Relaxed crystal structures

BaPd5Bi3 (Cmcm), relaxed in r2SCAN:
{"group": "Cmcm", "cell": {"a": 4.377, "b": 14.183, "c": 13.575}, "sites": [["Ba", "4c", 0, 0.1726, 0.25], ["Pd", "4a", 0, 0, 0], ["Pd", "8f", 0, 0.1877, 0.5684], ["Pd", "8f", 0, 0.4567, 0.1446], ["Bi", "4c", 0, 0.8956, 0.25], ["Bi", "8f", 0, 0.3753, 0.5407]]}

BaFe2As2 (I4/mmm), relaxed in PBEsol:
{"group": "I4/mmm", "cell": {"a": 3.873, "c": 12.655}, "sites": [["Ba", "2a", 0, 0, 0], ["Fe", "4d", 0, 0.5, 0.25], ["As", "4e", 0, 0, 0.3496]]}

BaFe2Ge2 (I4/mmm), relaxed in r2SCAN:
{"group": "I4/mmm", "cell": {"a": 4.28, "c": 11.844}, "sites": [["Ba", "2a", 0, 0, 0], ["Fe", "4d", 0, 0.5, 0.25], ["Ge", "4e", 0, 0, 0.346]]}

BaLaFe4As4 (P4/mmm), relaxed in r2SCAN:
{"group": "P4/mmm", "cell": {"a": 3.978, "c": 12.713}, "sites": [["Ba", "1a", 0, 0, 0], ["La", "1d", 0.5, 0.5, 0.5], ["Fe", "4i", 0, 0.5, 0.2631], ["As", "2h", 0.5, 0.5, 0.153], ["As", "2g", 0, 0, 0.3728]]}

BaCuTiTe3 (Cmcm), relaxed in r2SCAN:
{"group": "Cmcm", "cell": {"a": 4.323, "b": 14.684, "c": 10.801}, "sites": [["Ba", "4c", 0, 0.757, 0.25], ["Ti", "4a", 0, 0, 0], ["Cu", "4c", 0, 0.4678, 0.25], ["Te", "8f", 0, 0.3723, 0.0484], ["Te", "4c", 0, 0.0677, 0.25]]}

BaCuTiTe3 (Cmcm), relaxed in PBEsol:
{"group": "Cmcm", "cell": {"a": 4.201, "b": 14.426, "c": 10.613}, "sites": [["Ba", "4c", 0, 0.7587, 0.25], ["Ti", "4a", 0, 0, 0], ["Cu", "4c", 0, 0.4665, 0.25], ["Te", "8f", 0, 0.3704, 0.0456], ["Te", "4c", 0, 0.0693, 0.25]]}

BaTi2Te4 (C2/m), relaxed in r2SCAN:
{"group": "C2/m", "cell": {"a": 15.946, "b": 4.169, "c": 6.832, "beta": 91.38}, "sites": [["Ba", "2a", 0, 0, 0], ["Ti", "4i", 0.2555, 0, 0.7092], ["Te", "4i", 0.6626, 0, 0.9048], ["Te", "4i", 0.137, 0, 0.4116]]}

Ba5Fe8Co2As10 (I4/m), relaxed in r2SCAN:
{"group": "I4/m", "cell": {"a": 9.001, "c": 13.144}, "sites": [["Ba", "2a", 0, 0, 0], ["Ba", "8h", 0.3998, 0.199, 0], ["Fe", "16i", 0.2002, 0.0994, 0.2487], ["Co", "4d", 0, 0.5, 0.25], ["As", "4e", 0, 0, 0.3541], ["As", "16i", 0.3996, 0.1985, 0.354]]}

BaCoZnAs2 (I-4m2), relaxed in PBEsol:
{"group": "I-4m2", "cell": {"a": 4.024, "c": 12.42}, "sites": [["Ba", "2a", 0, 0, 0], ["Zn", "2c", 0, 0.5, 0.25], ["Co", "2d", 0, 0.5, 0.75], ["As", "4e", 0, 0, 0.3574]]}

Ba5Fe8Ru2As10 (I4/m), relaxed in r2SCAN:
{"group": "I4/m", "cell": {"a": 8.927, "c": 13.332}, "sites": [["Ba", "2a", 0, 0, 0], ["Ba", "8h", 0.4042, 0.2017, 0], ["Fe", "16i", 0.2043, 0.109, 0.2481], ["Ru", "4d", 0, 0.5, 0.25], ["As", "4e", 0, 0, 0.3513], ["As", "16i", 0.4077, 0.2002, 0.356]]}

Ba5Fe8Ru2As10 (I4/m), no spin, relaxed in r2SCAN:
{"group": "I4/m", "cell": {"a": 8.875, "c": 12.641}, "sites": [["Ba", "2a", 0, 0, 0], ["Ba", "8h", 0.4026, 0.1976, 0], ["Fe", "16i", 0.199, 0.0981, 0.2521], ["Ru", "4d", 0, 0.5, 0.25], ["As", "4e", 0, 0, 0.3464], ["As", "16i", 0.3962, 0.2079, 0.3452]]}

K3Ba3Fe8Co4As12 (Cmmm), relaxed in r2SCAN:
{"group": "Cmmm", "cell": {"a": 16.736, "b": 5.704, "c": 13.258}, "sites": [["Ba", "2b", 0.5, 0, 0], ["Ba", "4g", 0.1688, 0, 0], ["K", "2d", 0, 0, 0.5], ["K", "4h", 0.3314, 0, 0.5], ["Fe", "16r", 0.0806, 0.2504, 0.2463], ["Co", "8m", 0.25, 0.25, 0.2459], ["As", "4k", 0, 0, 0.1392], ["As", "8o", 0.3328, 0, 0.1476], ["As", "4l", 0, 0.5, 0.3516], ["As", "8o", 0.1668, 0, 0.3431]]}

KBaFe3CoAs4 (Ccc2), relaxed in r2SCAN:
{"group": "Ccc2", "cell": {"a": 5.709, "b": 13.302, "c": 11.103}, "sites": [["Ba", "4a", 0, 0, 0.125], ["K", "4b", 0, 0.5, 0.3773], ["Co", "4c", 0.25, 0.25, 0.0008], ["Fe", "4c", 0.25, 0.25, 0.254], ["Fe", "4c", 0.25, 0.25, 0.5016], ["Fe", "4c", 0.25, 0.25, 0.7501], ["As", "8d", 0.0035, 0.3516, 0.1261], ["As", "8d", 0.5031, 0.3523, 0.3773]]}

K2Ba3Fe8Co2As10 (C2/m), relaxed in r2SCAN:
{"group": "I2/m", "cell": {"a": 8.822, "b": 13.283, "c": 9.041, "beta": 89.01}, "sites": [["Ba", "2a", 0, 0, 0], ["Ba", "4i", 0.79, 0, 0.4046], ["K", "4i", 0.4041, 0, 0.1905], ["Fe", "8j", 0.1963, 0.2498, 0.1012], ["Fe", "8j", 0.903, 0.2503, 0.2007], ["Co", "4h", 0, 0.251, 0.5], ["As", "4g", 0, 0.355, 0], ["As", "8j", 0.3997, 0.3527, 0.196], ["As", "8j", 0.799, 0.3508, 0.4001]]}
